Relaxed structures: Fm-3m BaO(100) on I-42d CuInS2(101)

7 cells of BaO(100) on 3 of CuInS2(101), with [001] along [010]; the film is strained by −0.4% and −3.8% in the plane and +1.7% along its normal. The learned potential PET-MAD placed the film on the substrate, for up to three pairs of terminations. DFT then relaxed up to 6 Å on each side of the interface, with the rest of the substrate held and the rest of the film rigid, and the same atoms of each slab alone.

The interface (49 Ba, 30 Cu, 30 In, 49 O and 60 S atoms), relaxed in r2SCAN+rVV10:
218
Lattice="5.4971 0 0 -2.7485 18.5831 0 0 0 57.6" pbc="T T F"
S 1.465 2.058 7.117
S 4.213 8.253 7.117
S 1.465 14.447 7.117
Cu -0.006 0.662 7.754
Cu 2.743 6.857 7.754
Cu -0.006 13.051 7.754
Cu 0.31 3.42 8.405
Cu 3.058 9.614 8.405
Cu 0.31 15.809 8.405
S 1.242 5.568 8.585
S -1.507 11.762 8.585
S 1.242 17.957 8.585
In 2.645 1.441 9.165
In -0.104 7.635 9.165
In 2.645 13.829 9.165
S 4.224 3.237 9.949
S 1.476 9.432 9.949
S -1.273 15.626 9.949
In 2.75 5.154 10.534
In 0.001 11.348 10.534
In 2.75 17.543 10.534
S 1.394 0.859 11.273
S 4.143 7.053 11.273
S 1.394 13.247 11.273
Cu 0.013 2.629 11.756
Cu 2.761 8.823 11.756
Cu 0.013 15.018 11.756
S 1.215 4.486 12.367
S -1.534 10.68 12.367
S 1.215 16.874 12.367
Cu 2.748 0.145 12.983
Cu 0 6.339 12.983
Cu 2.748 12.533 12.983
S 4.123 1.927 13.456
S 1.374 8.122 13.456
S -1.374 14.316 13.456
In 2.748 3.852 14.214
In 0 10.046 14.214
In 2.748 16.24 14.214
S 4.282 5.705 14.83
S 1.534 11.899 14.83
S -1.215 18.094 14.83
In 0 1.364 15.446
In 2.749 7.559 15.446
In 0 13.753 15.446
S 1.374 3.289 16.205
S -1.374 9.483 16.205
S 1.374 15.677 16.205
Cu 0 5.071 16.678
Cu 2.748 11.266 16.678
Cu 0 17.46 16.678
S 3.963 0.73 17.294
S 1.215 6.925 17.294
S -1.534 13.119 17.294
Cu 2.748 2.584 17.909
Cu 0 8.778 17.909
Cu 2.748 14.973 17.909
S 4.123 4.367 18.382
S 1.374 10.561 18.382
S -1.374 16.755 18.382
In 0 0.096 19.141
In 2.748 6.291 19.141
In 0 12.485 19.141
S 1.534 1.95 19.757
S 4.282 8.144 19.757
S 1.534 14.339 19.757
In 0 3.803 20.372
In 2.748 9.998 20.372
In 0 16.192 20.372
S 1.374 5.728 21.131
S -1.374 11.922 21.131
S 1.374 18.116 21.131
Cu 2.748 1.316 21.604
Cu 0 7.51 21.604
Cu 2.749 13.705 21.604
S 3.963 3.17 22.22
S 1.215 9.364 22.22
S -1.534 15.558 22.22
Cu 2.748 5.023 22.836
Cu 0 11.217 22.836
Cu 2.748 17.412 22.836
S 1.374 0.611 23.308
S 4.123 6.806 23.308
S 1.374 13 23.308
In 0 2.536 24.067
In 2.749 8.73 24.067
In 0 14.924 24.067
S 1.534 4.389 24.683
S -1.215 10.584 24.683
S 1.534 16.778 24.683
In 2.748 0.048 25.299
In 0 6.243 25.299
In 2.748 12.437 25.299
S 4.131 1.97 26.061
S 1.354 8.18 26.056
S -1.404 14.368 26.055
Cu 2.736 3.736 26.57
Cu -0.01 9.976 26.568
Cu 2.751 16.192 26.587
S 3.954 5.624 27.117
S 1.22 11.842 27.155
S -1.517 18.041 27.16
Cu -0.028 1.305 27.813
Cu 2.625 7.384 27.829
Cu -0.113 13.624 27.825
S 3.954 9.271 28.141
S 1.184 15.512 28.145
S 1.433 3.016 28.318
In -0.009 4.92 28.951
In 2.769 11.305 29.056
In 0.09 17.631 29.062
In 3.242 15.131 29.353
In 0.394 8.793 29.514
S 4.355 0.785 29.738
S 1.562 6.723 29.739
S -1.147 13.026 29.794
In 2.728 2.566 30.463
S 1.225 10.63 30.817
S -1.521 16.899 30.764
S 4.196 4.504 30.914
O 2.309 2.112 32.394
Ba -0.189 2.123 33.13
Ba -0.106 12.697 33.554
Ba -0.116 17.934 33.564
Ba 2.581 4.848 33.684
Ba -0.133 7.381 33.654
Ba 2.644 10.041 33.702
Ba 2.652 15.362 33.653
O 2.625 12.753 33.834
O 2.543 18.212 33.828
O 2.604 7.356 33.888
O -0.18 9.998 33.883
O -0.054 15.392 33.87
O 0.013 4.566 33.958
O -0.15 18.113 36.212
O 2.639 4.678 36.348
O -0.135 7.399 36.329
O 2.652 15.387 36.346
O 2.616 10.043 36.435
O -0.12 12.739 36.356
Ba 2.631 12.725 36.442
Ba 2.612 18.066 36.382
Ba -0.13 4.716 36.465
Ba 2.617 7.404 36.495
Ba -0.122 10.076 36.469
Ba -0.11 15.375 36.455
O -0.169 2.086 36.639
Ba 2.606 2.094 36.595
Ba -0.128 2.098 39.291
O 2.621 2.098 39.291
O -0.128 4.752 39.291
Ba 2.621 4.752 39.291
Ba -0.127 7.407 39.291
O 2.621 7.407 39.291
O -0.128 10.062 39.291
Ba 2.621 10.062 39.291
Ba -0.127 12.716 39.291
O 2.621 12.716 39.291
O -0.127 15.371 39.291
Ba 2.621 15.371 39.291
Ba -0.128 18.026 39.291
O 2.621 18.026 39.291
O -0.128 2.098 42.097
Ba 2.621 2.098 42.097
Ba -0.128 4.752 42.097
O 2.621 4.752 42.097
O -0.127 7.407 42.097
Ba 2.621 7.407 42.097
Ba -0.128 10.062 42.097
O 2.621 10.062 42.097
O -0.127 12.716 42.097
Ba 2.621 12.716 42.097
Ba -0.127 15.371 42.097
O 2.621 15.371 42.097
O -0.128 18.026 42.097
Ba 2.621 18.026 42.097
Ba -0.128 2.098 44.902
O 2.621 2.098 44.902
O -0.128 4.752 44.902
Ba 2.621 4.752 44.902
Ba -0.127 7.407 44.902
O 2.621 7.407 44.902
O -0.128 10.062 44.902
Ba 2.621 10.062 44.902
Ba -0.127 12.716 44.902
O 2.621 12.716 44.902
O -0.127 15.371 44.902
Ba 2.621 15.371 44.902
Ba -0.128 18.026 44.902
O 2.621 18.026 44.902
Ba 2.624 2.099 47.72
Ba -0.124 4.753 47.72
Ba 2.624 7.408 47.72
Ba -0.124 10.063 47.72
Ba 2.624 12.717 47.72
Ba -0.124 15.372 47.72
Ba 2.624 18.027 47.72
O -0.138 2.099 47.786
O 2.61 4.753 47.786
O -0.138 7.408 47.786
O 2.61 10.063 47.786
O -0.138 12.717 47.786
O 2.61 15.372 47.786
O -0.138 18.027 47.786
O 2.618 2.088 50.34
O -0.131 4.743 50.34
O 2.618 7.397 50.34
O -0.131 10.052 50.34
O 2.618 12.707 50.34
O -0.131 15.362 50.34
O 2.618 18.016 50.34
Ba -0.128 2.094 50.506
Ba 2.621 4.749 50.506
Ba -0.128 7.404 50.506
Ba 2.621 10.059 50.506
Ba -0.128 12.713 50.506
Ba 2.621 15.368 50.506
Ba -0.128 18.023 50.506

The strained slab of Fm-3m BaO(100) alone (49 Ba and 49 O atoms), relaxed in r2SCAN+rVV10:
98
Lattice="5.4971 0 0 -2.7485 18.5831 0 0 0 30.24" pbc="T T F"
Ba -0.12 2.113 6.718
Ba 2.629 4.768 6.718
Ba -0.12 7.422 6.718
Ba 2.629 10.077 6.718
Ba -0.12 12.732 6.718
Ba 2.629 15.386 6.718
Ba -0.12 18.041 6.718
O 2.628 2.111 6.876
O -0.121 4.766 6.876
O 2.628 7.421 6.876
O -0.121 10.075 6.876
O 2.628 12.73 6.876
O -0.121 15.385 6.876
O 2.628 18.04 6.876
O -0.121 2.113 9.402
O 2.627 4.768 9.402
O -0.121 7.423 9.402
O 2.627 10.077 9.402
O -0.121 12.732 9.402
O 2.627 15.387 9.402
O -0.121 18.041 9.402
Ba 2.63 2.113 9.498
Ba -0.119 4.768 9.498
Ba 2.63 7.423 9.498
Ba -0.119 10.078 9.498
Ba 2.63 12.732 9.498
Ba -0.119 15.387 9.498
Ba 2.63 18.042 9.498
Ba -0.118 2.115 12.314
O 2.631 2.115 12.314
O -0.118 4.77 12.314
Ba 2.631 4.77 12.314
Ba -0.118 7.424 12.314
O 2.631 7.424 12.314
O -0.118 10.079 12.314
Ba 2.631 10.079 12.314
Ba -0.118 12.734 12.314
O 2.631 12.734 12.314
O -0.118 15.389 12.314
Ba 2.631 15.389 12.314
Ba -0.118 18.043 12.314
O 2.631 18.043 12.314
O -0.118 2.115 15.12
Ba 2.631 2.115 15.12
Ba -0.118 4.77 15.12
O 2.631 4.77 15.12
O -0.118 7.424 15.12
Ba 2.631 7.424 15.12
Ba -0.118 10.079 15.12
O 2.631 10.079 15.12
O -0.118 12.734 15.12
Ba 2.631 12.734 15.12
Ba -0.118 15.389 15.12
O 2.631 15.389 15.12
O -0.118 18.043 15.12
Ba 2.631 18.043 15.12
Ba -0.118 2.115 17.926
O 2.631 2.115 17.926
O -0.118 4.77 17.926
Ba 2.631 4.77 17.926
Ba -0.118 7.424 17.926
O 2.631 7.424 17.926
O -0.118 10.079 17.926
Ba 2.631 10.079 17.926
Ba -0.118 12.734 17.926
O 2.631 12.734 17.926
O -0.118 15.389 17.926
Ba 2.631 15.389 17.926
Ba -0.118 18.043 17.926
O 2.631 18.043 17.926
Ba 2.634 2.116 20.743
Ba -0.114 4.771 20.743
Ba 2.634 7.426 20.743
Ba -0.114 10.08 20.743
Ba 2.634 12.735 20.743
Ba -0.114 15.39 20.743
Ba 2.634 18.044 20.743
O -0.129 2.116 20.809
O 2.62 4.771 20.809
O -0.129 7.426 20.809
O 2.62 10.08 20.809
O -0.129 12.735 20.809
O 2.62 15.39 20.809
O -0.128 18.044 20.809
O 2.628 2.106 23.363
O -0.121 4.76 23.363
O 2.628 7.415 23.363
O -0.121 10.07 23.363
O 2.628 12.724 23.363
O -0.121 15.379 23.363
O 2.628 18.034 23.363
Ba -0.118 2.112 23.529
Ba 2.631 4.767 23.529
Ba -0.118 7.421 23.529
Ba 2.631 10.076 23.529
Ba -0.118 12.731 23.529
Ba 2.631 15.386 23.529
Ba -0.118 18.04 23.529

The interface (49 Ba, 30 Cu, 30 In, 49 O and 60 S atoms), relaxed in r2SCAN+rVV10:
218
Lattice="5.4971 0 0 -2.7485 18.5831 0 0 0 57.6" pbc="T T F"
S 1.353 5.666 7.14
S -1.396 11.86 7.14
S 1.353 18.055 7.14
S 4.359 3.288 8.341
S 1.611 9.483 8.341
S -1.138 15.677 8.341
In 3.139 1.217 8.425
In 0.39 7.411 8.425
In 3.139 13.605 8.425
In 2.766 5.019 9.006
In 0.017 11.214 9.006
In 2.766 17.408 9.006
S 1.266 0.827 9.923
S 4.014 7.021 9.923
S 1.266 13.215 9.923
Cu -0.103 2.672 10.281
Cu 2.646 8.867 10.281
Cu -0.103 15.061 10.281
S 1.237 4.461 10.925
S -1.512 10.655 10.925
S 1.237 16.85 10.925
Cu 2.767 0.115 11.527
Cu 0.018 6.309 11.527
Cu 2.767 12.504 11.527
S 4.109 1.922 12.037
S 1.36 8.117 12.037
S -1.388 14.311 12.037
In 2.748 3.852 12.784
In 0 10.046 12.784
In 2.748 16.24 12.784
S 4.282 5.705 13.4
S 1.534 11.899 13.4
S -1.215 18.094 13.4
In 0 1.364 14.016
In 2.749 7.559 14.016
In 0 13.753 14.016
S 1.374 3.289 14.775
S -1.374 9.483 14.775
S 1.374 15.677 14.775
Cu 0 5.071 15.248
Cu 2.748 11.266 15.248
Cu 0 17.46 15.248
S 3.963 0.73 15.863
S 1.215 6.925 15.863
S -1.534 13.119 15.863
Cu 2.748 2.584 16.479
Cu 0 8.778 16.479
Cu 2.748 14.973 16.479
S 4.123 4.367 16.952
S 1.374 10.561 16.952
S -1.374 16.755 16.952
In 0 0.096 17.711
In 2.748 6.291 17.711
In 0 12.485 17.711
S 1.534 1.95 18.327
S 4.282 8.144 18.327
S 1.534 14.339 18.327
In 0 3.803 18.942
In 2.748 9.998 18.942
In 0 16.192 18.942
S 1.374 5.728 19.701
S -1.374 11.922 19.701
S 1.374 18.116 19.701
Cu 2.748 1.316 20.174
Cu 0 7.51 20.174
Cu 2.749 13.705 20.174
S 3.963 3.17 20.79
S 1.215 9.364 20.79
S -1.534 15.558 20.79
Cu 2.748 5.023 21.405
Cu 0 11.217 21.405
Cu 2.748 17.412 21.405
S 1.374 0.611 21.878
S 4.123 6.806 21.878
S 1.374 13 21.878
In 0 2.536 22.637
In 2.749 8.73 22.637
In 0 14.924 22.637
S 1.534 4.389 23.253
S -1.215 10.584 23.253
S 1.534 16.778 23.253
In 2.748 0.048 23.869
In 0 6.243 23.869
In 2.748 12.437 23.869
S 4.123 1.972 24.628
S 1.374 8.167 24.628
S -1.374 14.361 24.628
Cu 2.748 3.755 25.1
Cu 0 9.95 25.1
Cu 2.749 16.144 25.1
S 3.963 5.609 25.716
S 1.215 11.803 25.716
S -1.534 17.997 25.716
Cu 0.039 1.308 26.325
Cu 2.734 7.443 26.325
Cu 0.019 13.668 26.307
S 1.427 3.065 26.836
S 4.127 9.216 26.781
S 1.358 15.46 26.786
In 2.744 11.117 27.531
In -0.03 4.917 27.598
In 0 17.392 27.558
S 4.254 0.685 28.137
S -1.292 13.047 28.093
S 1.515 6.804 28.167
In -0.07 8.611 28.825
In 2.651 14.871 28.825
In 2.736 2.534 28.919
S 1.22 10.691 29.502
S -1.499 16.892 29.54
Cu 0.346 0.407 29.63
Cu 3.114 6.346 29.64
Cu 0.274 12.789 29.6
S 4.233 4.396 29.729
Cu 2.749 9.449 30.302
Cu -0.047 15.566 30.354
S 1.373 1.933 30.8
S 4.155 7.945 30.804
S 1.447 14.154 30.85
Cu -0.047 3.641 31.465
O 0.036 3.785 33.325
Ba 2.836 3.695 33.554
Ba 0.134 6.514 33.575
Ba 0.199 11.698 33.579
Ba 0.179 16.984 33.641
Ba 0.155 0.954 33.682
Ba 2.919 9.064 33.743
Ba 2.962 14.34 33.716
O 3.022 1.055 33.946
O 2.829 6.332 33.852
O 0.235 9.084 33.915
O 2.935 11.678 33.85
O 0.129 14.345 33.905
O 2.916 16.997 33.867
O 2.863 3.72 36.299
O 0.131 6.33 36.325
O 0.183 1.122 36.39
Ba 0.132 3.733 36.403
Ba 2.889 6.369 36.425
O 2.93 9.029 36.429
O 0.18 11.675 36.388
O 2.919 14.356 36.447
O 0.165 16.988 36.363
Ba 2.915 1.058 36.474
Ba 0.17 9.044 36.488
Ba 2.926 11.696 36.458
Ba 0.18 14.327 36.476
Ba 2.917 16.99 36.478
Ba 0.162 1.069 39.277
O 2.911 1.069 39.277
O 0.162 3.723 39.277
Ba 2.911 3.723 39.277
Ba 0.162 6.378 39.277
O 2.911 6.378 39.277
O 0.162 9.033 39.277
Ba 2.911 9.033 39.277
Ba 0.162 11.688 39.277
O 2.911 11.688 39.277
O 0.162 14.342 39.277
Ba 2.911 14.342 39.277
Ba 0.162 16.997 39.277
O 2.911 16.997 39.277
O 0.162 1.069 42.083
Ba 2.911 1.069 42.083
Ba 0.162 3.723 42.083
O 2.911 3.723 42.083
O 0.162 6.378 42.083
Ba 2.911 6.378 42.083
Ba 0.162 9.033 42.083
O 2.911 9.033 42.083
O 0.162 11.688 42.083
Ba 2.911 11.688 42.083
Ba 0.162 14.342 42.083
O 2.911 14.342 42.083
O 0.162 16.997 42.083
Ba 2.911 16.997 42.083
Ba 0.162 1.069 44.889
O 2.911 1.069 44.889
O 0.162 3.723 44.889
Ba 2.911 3.723 44.889
Ba 0.162 6.378 44.889
O 2.911 6.378 44.889
O 0.162 9.033 44.889
Ba 2.911 9.033 44.889
Ba 0.162 11.688 44.889
O 2.911 11.688 44.889
O 0.162 14.342 44.889
Ba 2.911 14.342 44.889
Ba 0.162 16.997 44.889
O 2.911 16.997 44.889
Ba 2.914 1.07 47.706
Ba 0.165 3.725 47.706
Ba 2.914 6.379 47.706
Ba 0.165 9.034 47.706
Ba 2.914 11.689 47.706
Ba 0.165 14.343 47.706
Ba 2.914 16.998 47.706
O 0.151 1.07 47.772
O 2.9 3.725 47.772
O 0.151 6.379 47.772
O 2.9 9.034 47.772
O 0.151 11.689 47.772
O 2.9 14.344 47.772
O 0.151 16.998 47.772
O 2.907 1.059 50.326
O 0.159 3.714 50.326
O 2.907 6.369 50.326
O 0.159 9.023 50.326
O 2.907 11.678 50.326
O 0.159 14.333 50.326
O 2.908 16.988 50.326
Ba 0.162 1.066 50.493
Ba 2.91 3.72 50.493
Ba 0.162 6.375 50.493
Ba 2.91 9.03 50.493
Ba 0.162 11.684 50.493
Ba 2.91 14.339 50.493
Ba 0.162 16.994 50.493
